Relaxed structures from a DFT study of the gas-phase ligand exchange WOCl4 + SiH3N(CH3)2 → WO(N(CH3)2)Cl3 + SiH3Cl

They can include metastable forms and fragments. Learned potentials proposed many of the starting structures.

The reactants' complex (2 C, 4 Cl, 9 H, 1 N, 1 O, 1 Si and 1 W atoms, singlet), relaxed in ωB97X-D3(BJ):
19
pbc="F F F"
W -0.448 -0.445 2.103
Cl 1.836 -0.709 2.182
Cl -2.631 -0.059 1.454
Cl -0.216 1.831 2.332
Cl -0.69 -2.586 1.3
O -0.738 -0.789 3.706
C 0.829 -1.091 -1.008
H 1.684 -1.423 -0.404
H 0.13 -1.929 -1.112
H 1.193 -0.804 -2.01
N 0.16 0.066 -0.355
C 1.081 1.229 -0.463
H 1.428 1.344 -1.504
H 0.573 2.149 -0.156
H 1.955 1.079 0.185
Si -1.282 0.454 -1.339
H -2.177 -0.719 -1.385
H -0.767 0.723 -2.71
H -1.919 1.679 -0.818
